Relaxed structures: In0.0625Al0.5Ga0.4375As/Al0.125Ga0.875As on AlAs0.75P0.25(001)

Each layer is strained to the substrate's lattice, and an alloy is one quasirandom cell.

Bulk In0.0625Al0.5Ga0.4375As, strained in its (001) plane (8 Al, 16 As, 7 Ga and 1 In atoms), relaxed in r2SCAN+rVV10:
32
Lattice="7.9408 0 0 0 7.9408 0 0 0 11.5053" pbc="T T T"
In -0.001 0.002 0.723
Ga 3.972 3.973 0.711
Ga 7.937 3.975 0.71
Al 3.974 7.939 0.724
As 1.983 3.97 2.15
As 2.082 0.001 2.245
As 5.863 0.002 2.247
As 5.956 3.968 2.154
Al 1.997 2.005 3.617
Al 5.943 2.004 3.623
Al 1.997 5.936 3.612
Ga 5.943 5.934 3.62
As 0.001 1.985 5.037
As 0.002 5.956 5.036
As 3.969 1.996 5.057
As 3.966 5.945 5.055
Al 3.97 3.972 6.467
Ga 7.939 3.973 6.473
Al 3.971 7.939 6.477
Al 7.94 7.94 6.478
As 1.986 -0.001 7.911
As 5.954 0 7.911
As 2 3.966 7.886
As 5.94 3.97 7.886
Al 2.002 1.999 9.326
Ga 5.941 2.002 9.327
Ga 2.001 5.936 9.323
Ga 5.94 5.938 9.324
As 0.002 2.077 10.703
As 0 5.871 10.703
As 3.971 1.981 10.787
As 3.971 5.958 10.784

Bulk Al0.125Ga0.875As, strained in its (001) plane (Al0.125Ga0.875As), relaxed in r2SCAN+rVV10:
{"group": "C2", "cell": {"a": 11.23, "b": 11.23, "c": 11.369, "beta": 90.0}, "sites": [["Al", "4c", 0.1251, 0.8748, 0.8749], ["As", "2a", 0, 0.25, 0], ["As", "2a", 0, 0.7502, 0], ["As", "2b", 0, 0.2501, 0.5], ["As", "2b", 0, 0.75, 0.5], ["As", "4c", 0.0001, 0.5, 0.2501], ["As", "4c", 0.0001, 0.9999, 0.75], ["As", "4c", 0.2499, 0.9999, 0], ["As", "4c", 0.2499, 0.4999, 0.4998], ["As", "4c", 0.25, 0.25, 0.75], ["As", "4c", 0.25, 0.7502, 0.7498], ["Ga", "4c", 0.1249, 0.3749, 0.3751], ["Ga", "4c", 0.1249, 0.3751, 0.8749], ["Ga", "4c", 0.1249, 0.1251, 0.6249], ["Ga", "4c", 0.125, 0.6249, 0.1249], ["Ga", "4c", 0.1251, 0.1251, 0.1254], ["Ga", "4c", 0.1251, 0.6249, 0.6249], ["Ga", "4c", 0.1251, 0.8751, 0.3751]]}

A superlattice of the two layers (16 Al, 48 As, 30 Ga and 2 In atoms), relaxed in r2SCAN:
96
Lattice="7.9408 0 0 0 7.9408 0 0 0 34.3122" pbc="T T T"
In 0.001 0.003 0.745
Ga 0.001 3.975 0.737
Ga 3.969 3.974 0.746
Al 3.968 7.939 0.754
As 1.982 3.971 2.18
As 5.958 3.967 2.179
As 2.079 0 2.271
As 5.862 0.003 2.267
Al 1.997 2.004 3.64
Al 5.943 2.003 3.645
Al 1.996 5.937 3.637
Ga 5.943 5.935 3.639
As 0.001 1.984 5.055
As 3.969 1.996 5.075
As 3.967 5.946 5.074
As 0.001 5.958 5.055
Al 7.94 0 6.493
Al 3.97 3.972 6.483
Ga 7.939 3.973 6.488
Al 3.971 7.94 6.491
As 1.986 0.001 7.921
As 5.954 0 7.92
As 1.999 3.966 7.898
As 5.941 3.97 7.898
Al 2.003 1.998 9.335
Ga 5.943 2 9.336
Ga 2 5.937 9.331
Ga 5.942 5.94 9.333
As 0.004 2.074 10.711
As 0 5.874 10.712
As 3.971 1.98 10.791
As 3.971 5.96 10.789
In 0 0.003 12.243
Ga 3.972 3.972 12.216
Ga 7.937 3.974 12.218
Al 3.974 7.94 12.232
As 1.986 3.969 13.652
As 5.953 3.966 13.656
As 2.09 0.001 13.757
As 5.856 0.001 13.759
Al 2.002 2.01 15.121
Al 5.939 2.007 15.127
Al 2 5.931 15.112
Ga 5.937 5.928 15.123
As 0.001 1.989 16.524
As 0.004 5.953 16.521
As 3.969 2.011 16.562
As 3.964 5.93 16.56
Al 7.938 7.94 17.946
Ga -0.001 3.974 17.957
Ga 3.972 3.972 18.002
Ga 3.97 7.939 17.958
As 5.96 0.001 19.377
As 1.975 3.971 19.396
As 5.967 3.968 19.397
As 1.979 7.94 19.376
Ga 1.983 1.981 20.809
Al 5.957 1.979 20.806
Ga 1.984 5.96 20.808
Ga 5.958 5.959 20.805
As 3.972 1.985 22.224
As 7.938 1.983 22.227
As 0 5.958 22.228
As 3.971 5.956 22.225
Ga 0.002 0 23.646
Ga 3.968 0 23.646
Ga 0.001 3.97 23.645
Ga 3.968 3.97 23.646
As 5.958 0 25.062
As 1.985 3.971 25.067
As 5.955 3.97 25.065
As 1.983 7.94 25.063
Ga 1.982 1.983 26.483
Ga 5.959 1.983 26.482
Ga 1.982 5.958 26.483
Ga 5.959 5.958 26.482
As 0 1.98 27.912
As 3.97 1.975 27.895
As 0.001 5.961 27.911
As 3.97 5.967 27.894
Ga 0 3.972 29.326
Ga 3.971 3.972 29.287
Ga 3.97 7.94 29.335
Al 7.939 7.939 29.341
As 2.009 3.97 30.722
As 5.933 3.965 30.722
As 1.986 0.001 30.765
As 5.954 0.002 30.765
Ga 2.01 2.005 32.169
Al 5.932 2.004 32.167
Ga 2.009 5.935 32.163
Ga 5.933 5.933 32.161
As 7.939 2.081 33.533
As 0.001 5.868 33.534
As 3.975 1.983 33.632
As 3.971 5.958 33.627
